Relaxed surfaces of Ni4O5 (R-3m)

Miller indices refer to the conventional cell with roughly a = 3.0 Å, c = 32.9 Å. A slab's termination, or an adsorbate's site, needn't be the most stable one. Unless it was free, the lattice is the bulk crystal's, which may come from another functional.

A (01-18) slab (24 Ni and 30 O atoms), relaxed in r2SCAN+U:
54
Lattice="3.004 0 0 0 12.6949 0 0 0 25.6983" pbc="T T F"
O 1.502 9.954 6.894
Ni 0 8.688 7.203
O 1.502 7.159 7.298
Ni 0 5.708 7.408
O 1.502 4.227 7.477
O 1.502 1.315 7.586
Ni 0 2.786 7.561
Ni 0 12.577 7.6
O 1.502 11.219 7.663
O 0 8.578 9.172
Ni 1.502 7.261 9.366
Ni 1.502 4.303 9.542
O 0 5.768 9.469
O 0 2.825 9.621
Ni 1.502 1.363 9.663
Ni 1.502 11.114 9.712
O 0 12.579 9.684
O 0 9.815 9.94
O 1.502 7.153 11.362
O 1.502 4.349 11.646
Ni 0 5.84 11.567
Ni 0 2.883 11.716
O 1.502 1.41 11.769
Ni 0 12.641 11.817
Ni 0 9.702 11.939
O 1.502 11.184 11.871
O 1.502 8.387 12.141
O 0 5.727 13.557
O 0 2.93 13.827
Ni 1.502 4.412 13.76
O 0 0.009 13.929
Ni 1.502 1.473 13.881
Ni 1.502 11.231 13.982
Ni 1.502 8.274 14.131
O 0 9.765 14.052
O 0 6.961 14.336
O 1.502 4.299 15.758
Ni 0 0.056 16.036
O 1.502 1.535 16.014
Ni 0 3 15.986
O 1.502 11.289 16.078
O 1.502 8.346 16.23
Ni 0 9.811 16.156
Ni 0 6.853 16.332
O 1.502 5.536 16.526
O 0 2.895 18.035
O 0 0.104 18.112
Ni 1.502 1.537 18.098
Ni 1.502 11.328 18.137
O 0 9.887 18.222
Ni 1.502 8.406 18.29
O 0 6.955 18.4
Ni 1.502 5.426 18.495
O 0 4.16 18.804

A (0 1 -1 11) slab (48 Ni and 60 O atoms), relaxed in r2SCAN+U:
108
Lattice="6.0102 0 0 1.4815 14.2988 0 0 0 24.6284" pbc="T T F"
O 1.491 11.013 6.902
O 4.467 11.014 6.896
Ni 2.992 12.184 7.096
Ni 5.992 12.178 7.093
O 1.459 13.528 7.281
O 4.445 13.53 7.281
Ni 1.504 0.719 7.481
Ni 4.511 0.717 7.481
O 3.004 2.098 7.59
O 6.005 2.098 7.591
Ni 1.498 3.579 7.742
Ni 4.503 3.579 7.742
O 2.995 4.994 7.833
O 5.999 4.994 7.833
O 2.977 7.792 7.829
O 5.982 7.792 7.827
Ni 1.477 6.523 7.951
Ni 4.483 6.525 7.95
O 2.968 8.934 8.746
O 5.973 8.937 8.742
Ni 1.471 10.299 8.732
Ni 4.472 10.3 8.735
O 2.976 11.787 9.121
O 5.981 11.785 9.117
Ni 1.471 13.232 9.342
Ni 4.475 13.232 9.342
O 1.488 0.391 9.502
O 4.493 0.39 9.499
Ni 2.993 1.853 9.663
Ni 5.998 1.854 9.663
O 1.487 3.301 9.783
O 4.492 3.301 9.784
Ni 2.985 4.793 9.896
Ni 5.99 4.793 9.896
O 1.484 6.114 9.885
O 4.489 6.114 9.884
Ni 2.977 8.573 10.742
Ni 5.982 8.574 10.74
O 1.472 7.248 10.795
O 4.477 7.248 10.795
O 1.473 10.029 10.934
O 4.478 10.028 10.936
Ni 2.975 11.48 11.163
Ni 5.98 11.48 11.161
O 1.471 12.959 11.395
O 4.477 12.959 11.396
Ni 1.492 0.12 11.599
Ni 4.496 0.119 11.598
O 2.991 1.571 11.741
O 5.996 1.571 11.74
Ni 1.486 3.048 11.881
Ni 4.49 3.048 11.882
O 2.99 4.377 11.852
O 5.995 4.376 11.852
Ni 1.478 6.831 12.747
Ni 4.483 6.831 12.747
O 2.979 5.503 12.777
O 5.984 5.503 12.777
O 2.978 8.308 12.888
O 5.983 8.308 12.888
Ni 1.472 9.76 13.03
Ni 4.477 9.76 13.03
O 2.974 11.22 13.233
O 5.978 11.22 13.233
Ni 1.47 12.698 13.466
Ni 4.475 12.698 13.467
O 2.972 14.149 13.694
O 5.977 14.15 13.692
O 1.492 2.632 13.833
O 4.496 2.632 13.834
Ni 2.992 1.306 13.889
Ni 5.997 1.307 13.886
O 1.48 3.766 14.744
O 4.485 3.765 14.745
Ni 2.984 5.086 14.733
Ni 5.988 5.086 14.733
O 1.477 6.579 14.845
O 4.482 6.579 14.844
Ni 2.976 8.026 14.965
Ni 5.981 8.026 14.966
O 1.476 9.489 15.126
O 4.481 9.49 15.13
Ni 2.975 10.947 15.287
Ni 5.98 10.946 15.286
O 1.469 12.392 15.507
O 4.474 12.393 15.511
O 3.001 0.943 15.886
O 6.006 0.946 15.882
Ni 2.974 13.879 15.897
Ni 5.984 13.879 15.894
Ni 1.486 3.357 16.677
Ni 4.491 3.355 16.678
O 2.992 2.088 16.801
O 5.997 2.087 16.8
O 2.975 4.886 16.795
O 5.979 4.885 16.795
Ni 1.465 6.3 16.887
Ni 4.471 6.301 16.887
O 2.969 7.782 17.038
O 5.97 7.782 17.038
Ni 1.46 9.16 17.147
Ni 4.463 9.162 17.148
O 6.01 10.649 17.347
O 2.986 10.65 17.348
Ni 1.453 11.995 17.532
Ni 4.463 12.001 17.535
O 2.954 13.165 17.727
O 5.988 13.164 17.733
